Relaxed structures from a DFT study of CH3C(O)2CHC(CH3)O adsorbed on Mo(110)

They can include metastable forms and reference structures, such as a clean host or a free molecule. Learned potentials proposed many of the starting structures, and made any amorphous part.

A slab (C5H7Mo64O3), relaxed in rev-vdW-DF2 with the first 32 atoms held:
79
Lattice="10.9074 0 0 -3.6358 10.2836 0 0 0 25" pbc="T T F"
Mo 0 0 6
Mo 2.727 0 6
Mo 5.454 0 6
Mo 8.181 0 6
Mo -0.909 2.571 6
Mo 1.818 2.571 6
Mo 4.545 2.571 6
Mo 7.272 2.571 6
Mo -1.818 5.142 6
Mo 0.909 5.142 6
Mo 3.636 5.142 6
Mo 6.363 5.142 6
Mo -2.727 7.713 6
Mo 0 7.713 6
Mo 2.727 7.713 6
Mo 5.454 7.713 6
Mo 0.909 1.285 8.226
Mo 3.636 1.285 8.226
Mo 6.363 1.285 8.226
Mo 9.089 1.285 8.226
Mo 0 3.856 8.226
Mo 2.727 3.856 8.226
Mo 5.454 3.856 8.226
Mo 8.181 3.856 8.226
Mo -0.909 6.427 8.226
Mo 1.818 6.427 8.226
Mo 4.545 6.427 8.226
Mo 7.272 6.427 8.226
Mo -1.818 8.998 8.226
Mo 0.909 8.998 8.226
Mo 3.636 8.998 8.226
Mo 6.363 8.998 8.226
Mo 4.564 2.577 10.403
Mo 7.268 2.572 10.436
Mo 3.644 5.163 10.443
Mo -2.712 7.697 10.447
Mo 2.71 0.003 10.504
Mo 5.439 0.013 10.47
Mo 1.808 2.564 10.521
Mo 9.992 2.575 10.455
Mo -1.808 5.138 10.458
Mo 0.917 5.142 10.491
Mo 6.366 5.149 10.457
Mo 0.002 7.714 10.477
Mo 2.715 7.721 10.453
Mo 5.455 7.712 10.462
Mo 4.541 10.281 10.458
Mo 7.269 10.261 10.461
Mo 6.313 1.29 12.598
Mo 9.036 1.26 12.567
Mo 8.212 3.844 12.593
Mo 2.871 3.85 12.581
Mo 5.494 3.872 12.568
Mo -0.972 6.482 12.602
Mo 4.548 6.457 12.572
Mo 7.276 6.46 12.607
Mo 0.993 8.888 12.599
Mo 3.643 8.969 12.618
Mo 6.357 8.975 12.572
Mo 0.779 1.263 12.684
Mo -0.125 3.81 12.732
Mo 1.786 6.402 12.686
Mo -1.764 9.005 12.7
Mo 3.709 1.359 12.752
O 2.044 0.351 14.104
O 1.546 4.54 14.052
O 0.44 2.583 14.376
C 2.881 2.561 14.662
C 3.044 1.099 14.785
C 1.535 3.275 14.904
H 3.667 3.051 15.254
H 0.282 9.655 15.706
C 3.642 0.405 15.966
H 4.55 0.932 16.291
C 1.291 3.683 16.338
H 0.338 4.226 16.404
H 2.105 4.329 16.696
H 2.93 0.374 16.812
H 1.239 2.783 16.966

A slab (C5H7Mo64O3), relaxed in rev-vdW-DF2 with the first 32 atoms held:
79
Lattice="10.9074 0 0 -3.6358 10.2836 0 0 0 25" pbc="T T F"
Mo 0 0 6
Mo 2.727 0 6
Mo 5.454 0 6
Mo 8.181 0 6
Mo -0.909 2.571 6
Mo 1.818 2.571 6
Mo 4.545 2.571 6
Mo 7.272 2.571 6
Mo -1.818 5.142 6
Mo 0.909 5.142 6
Mo 3.636 5.142 6
Mo 6.363 5.142 6
Mo -2.727 7.713 6
Mo 0 7.713 6
Mo 2.727 7.713 6
Mo 5.454 7.713 6
Mo 0.909 1.285 8.226
Mo 3.636 1.285 8.226
Mo 6.363 1.285 8.226
Mo 9.089 1.285 8.226
Mo 0 3.856 8.226
Mo 2.727 3.856 8.226
Mo 5.454 3.856 8.226
Mo 8.181 3.856 8.226
Mo -0.909 6.427 8.226
Mo 1.818 6.427 8.226
Mo 4.545 6.427 8.226
Mo 7.272 6.427 8.226
Mo -1.818 8.998 8.226
Mo 0.909 8.998 8.226
Mo 3.636 8.998 8.226
Mo 6.363 8.998 8.226
Mo 0.018 0.006 10.439
Mo -0.899 2.567 10.448
Mo 7.277 2.56 10.448
Mo 3.622 5.138 10.44
Mo 6.332 5.133 10.444
Mo 1.815 10.282 10.45
Mo 2.73 0.018 10.456
Mo 1.817 2.58 10.461
Mo 4.542 2.566 10.469
Mo 9.081 5.131 10.45
Mo 0.896 5.153 10.46
Mo -2.713 7.712 10.503
Mo -0.011 7.71 10.474
Mo 2.745 7.704 10.461
Mo 5.469 7.69 10.511
Mo 4.561 10.267 10.469
Mo 5.443 3.837 12.55
Mo 0.928 1.283 12.6
Mo 3.646 1.296 12.591
Mo 6.395 1.28 12.61
Mo 9.127 1.282 12.58
Mo 8.212 3.806 12.586
Mo -0.016 3.884 12.595
Mo 2.729 3.871 12.591
Mo 1.849 6.418 12.588
Mo 0.986 9.003 12.575
Mo 3.552 9.075 12.63
Mo 7.329 6.242 12.718
Mo -0.882 6.448 12.709
Mo 4.51 6.417 12.711
Mo 6.446 9.047 12.689
Mo -1.828 9.09 12.661
O 4.944 8.163 13.978
O -1.319 7.743 14.296
O 5.862 6.118 14.351
C 8.396 7.032 14.616
C 7.244 8.005 14.594
C 5.885 7.412 14.907
H 7.473 8.911 15.191
H -1.41 5.533 15.707
C 8.599 6.155 15.832
H 7.74 5.488 15.984
H 4.315 7.04 16.317
C 5.319 7.486 16.3
H 5.258 8.534 16.625
H -2.175 6.782 16.733
H 5.973 6.936 16.991

A slab (C5H7Mo64O3), relaxed in rev-vdW-DF2 with the first 32 atoms held:
79
Lattice="10.9074 0 0 -3.6358 10.2836 0 0 0 25" pbc="T T F"
Mo 0 0 6
Mo 2.727 0 6
Mo 5.454 0 6
Mo 8.181 0 6
Mo -0.909 2.571 6
Mo 1.818 2.571 6
Mo 4.545 2.571 6
Mo 7.272 2.571 6
Mo -1.818 5.142 6
Mo 0.909 5.142 6
Mo 3.636 5.142 6
Mo 6.363 5.142 6
Mo -2.727 7.713 6
Mo 0 7.713 6
Mo 2.727 7.713 6
Mo 5.454 7.713 6
Mo 0.909 1.285 8.226
Mo 3.636 1.285 8.226
Mo 6.363 1.285 8.226
Mo 9.089 1.285 8.226
Mo 0 3.856 8.226
Mo 2.727 3.856 8.226
Mo 5.454 3.856 8.226
Mo 8.181 3.856 8.226
Mo -0.909 6.427 8.226
Mo 1.818 6.427 8.226
Mo 4.545 6.427 8.226
Mo 7.272 6.427 8.226
Mo -1.818 8.998 8.226
Mo 0.909 8.998 8.226
Mo 3.636 8.998 8.226
Mo 6.363 8.998 8.226
Mo 8.187 0.031 10.428
Mo 0.905 5.112 10.432
Mo -2.721 7.714 10.44
Mo 5.45 7.749 10.435
Mo 0.01 0.007 10.463
Mo 1.811 2.559 10.459
Mo 4.538 2.587 10.483
Mo 7.26 2.587 10.452
Mo 9.994 2.569 10.454
Mo 3.629 5.142 10.52
Mo 9.087 5.138 10.453
Mo 6.354 5.16 10.457
Mo 0.023 7.704 10.47
Mo 2.745 7.71 10.514
Mo -0.889 10.277 10.464
Mo 1.829 10.273 10.458
Mo 3.662 1.203 12.571
Mo 0.899 1.285 12.6
Mo 6.367 1.282 12.598
Mo 9.082 1.292 12.582
Mo 0.003 3.804 12.585
Mo 8.142 3.859 12.593
Mo -0.953 6.382 12.559
Mo 7.263 6.44 12.588
Mo -1.795 8.97 12.595
Mo 6.416 9.015 12.555
Mo 3.664 9.126 12.627
Mo 2.657 3.845 12.705
Mo 5.458 3.813 12.674
Mo 1.714 6.265 12.681
Mo 4.673 6.508 12.742
Mo 0.885 8.979 12.688
O 1.564 7.695 14.22
O 4.144 3.845 14.283
O 3.919 7.859 14.264
C 4.265 5.239 14.609
C 2.868 5.795 14.641
C 2.773 7.297 14.92
H 2.197 5.206 15.295
H 6.109 4.878 15.667
C 5.163 5.42 15.815
H 5.402 6.48 15.974
C 2.68 7.793 16.346
H 2.595 8.89 16.339
H 4.67 5.022 16.722
H 1.79 7.369 16.83
H 3.574 7.506 16.914

A slab (C5H7Mo64O3), relaxed in rev-vdW-DF2 with the first 32 atoms held:
79
Lattice="10.9074 0 0 -3.6358 10.2836 0 0 0 25" pbc="T T F"
Mo 0 0 6
Mo 2.727 0 6
Mo 5.454 0 6
Mo 8.181 0 6
Mo -0.909 2.571 6
Mo 1.818 2.571 6
Mo 4.545 2.571 6
Mo 7.272 2.571 6
Mo -1.818 5.142 6
Mo 0.909 5.142 6
Mo 3.636 5.142 6
Mo 6.363 5.142 6
Mo -2.727 7.713 6
Mo 0 7.713 6
Mo 2.727 7.713 6
Mo 5.454 7.713 6
Mo 0.909 1.285 8.226
Mo 3.636 1.285 8.226
Mo 6.363 1.285 8.226
Mo 9.089 1.285 8.226
Mo 0 3.856 8.226
Mo 2.727 3.856 8.226
Mo 5.454 3.856 8.226
Mo 8.181 3.856 8.226
Mo -0.909 6.427 8.226
Mo 1.818 6.427 8.226
Mo 4.545 6.427 8.226
Mo 7.272 6.427 8.226
Mo -1.818 8.998 8.226
Mo 0.909 8.998 8.226
Mo 3.636 8.998 8.226
Mo 6.363 8.998 8.226
Mo 0.008 0.029 10.422
Mo 2.735 0.001 10.443
Mo -0.902 2.58 10.441
Mo 4.55 2.571 10.443
Mo 3.629 5.118 10.437
Mo 0.004 7.706 10.44
Mo 2.731 7.686 10.441
Mo 1.821 2.577 10.458
Mo 7.296 2.557 10.499
Mo 0.901 5.136 10.463
Mo 9.069 5.141 10.467
Mo 6.352 5.152 10.484
Mo 5.438 7.712 10.521
Mo 8.169 7.707 10.453
Mo 1.837 10.276 10.458
Mo 4.556 10.272 10.521
Mo 0.899 1.336 12.566
Mo 3.668 1.287 12.588
Mo 6.274 1.297 12.635
Mo -0.023 3.844 12.601
Mo 2.742 3.854 12.588
Mo 5.453 3.867 12.609
Mo 8.152 3.876 12.612
Mo -0.944 6.432 12.592
Mo 1.792 6.393 12.565
Mo -1.762 9.024 12.554
Mo 0.902 8.956 12.569
Mo 6.549 9.105 12.631
Mo 4.505 6.379 12.661
Mo 7.306 6.436 12.708
Mo 3.508 8.926 12.732
Mo 9.146 1.231 12.79
O 7.107 0.175 14.197
O 4.436 7.834 14.262
O 6.761 7.8 14.273
C 5.762 9.906 14.678
C 8.324 0.621 14.771
C 5.588 8.354 14.916
H 6.633 10.215 15.271
H 7.416 2.285 15.788
C 8.128 1.473 15.993
H 9.085 1.92 16.299
H 5.519 6.852 16.442
C 5.56 7.949 16.377
H 7.739 0.87 16.835
H 6.461 8.309 16.89
H 4.667 8.373 16.859

A slab (C5H7Mo64O3), relaxed in rev-vdW-DF2 with the first 32 atoms held:
79
Lattice="10.9074 0 0 -3.6358 10.2836 0 0 0 25" pbc="T T F"
Mo 0 0 6
Mo 2.727 0 6
Mo 5.454 0 6
Mo 8.181 0 6
Mo -0.909 2.571 6
Mo 1.818 2.571 6
Mo 4.545 2.571 6
Mo 7.272 2.571 6
Mo -1.818 5.142 6
Mo 0.909 5.142 6
Mo 3.636 5.142 6
Mo 6.363 5.142 6
Mo -2.727 7.713 6
Mo 0 7.713 6
Mo 2.727 7.713 6
Mo 5.454 7.713 6
Mo 0.909 1.285 8.226
Mo 3.636 1.285 8.226
Mo 6.363 1.285 8.226
Mo 9.089 1.285 8.226
Mo 0 3.856 8.226
Mo 2.727 3.856 8.226
Mo 5.454 3.856 8.226
Mo 8.181 3.856 8.226
Mo -0.909 6.427 8.226
Mo 1.818 6.427 8.226
Mo 4.545 6.427 8.226
Mo 7.272 6.427 8.226
Mo -1.818 8.998 8.226
Mo 0.909 8.998 8.226
Mo 3.636 8.998 8.226
Mo 6.363 8.998 8.226
Mo 4.535 2.553 10.433
Mo 3.627 5.124 10.447
Mo -2.723 7.731 10.44
Mo 0.012 0.009 10.455
Mo 2.735 -0.001 10.46
Mo 8.181 0.003 10.461
Mo -0.912 2.58 10.456
Mo 1.808 2.572 10.462
Mo 7.257 2.586 10.46
Mo 6.359 5.147 10.48
Mo 0.898 5.152 10.464
Mo 9.077 5.153 10.474
Mo -0.004 7.717 10.454
Mo 2.734 7.706 10.488
Mo 5.442 7.727 10.507
Mo 1.831 10.276 10.461
Mo 0.903 1.298 12.585
Mo 3.65 1.304 12.59
Mo 6.366 1.262 12.588
Mo 9.056 1.362 12.58
Mo 2.696 3.834 12.559
Mo 8.238 3.803 12.637
Mo -0.022 3.876 12.616
Mo 1.773 6.436 12.61
Mo -0.899 6.462 12.596
Mo -1.836 9.017 12.605
Mo 0.877 9.035 12.595
Mo 6.44 9 12.636
Mo 5.42 3.888 12.656
Mo 4.481 6.308 12.665
Mo 7.301 6.504 12.663
Mo 3.624 9.121 12.768
O 6.872 4.746 14.061
O 3.523 7.426 14.199
O 5.099 9.051 14.33
C 5.605 5.284 14.539
C 5.805 6.76 14.484
H 6.806 7.047 14.893
C 4.751 7.783 14.911
H 5.078 3.478 15.609
C 5.081 4.568 15.759
H 4.044 4.879 15.952
C 4.488 7.957 16.387
H 3.713 8.724 16.525
H 5.699 4.801 16.645
H 4.15 7.015 16.837
H 5.41 8.286 16.887
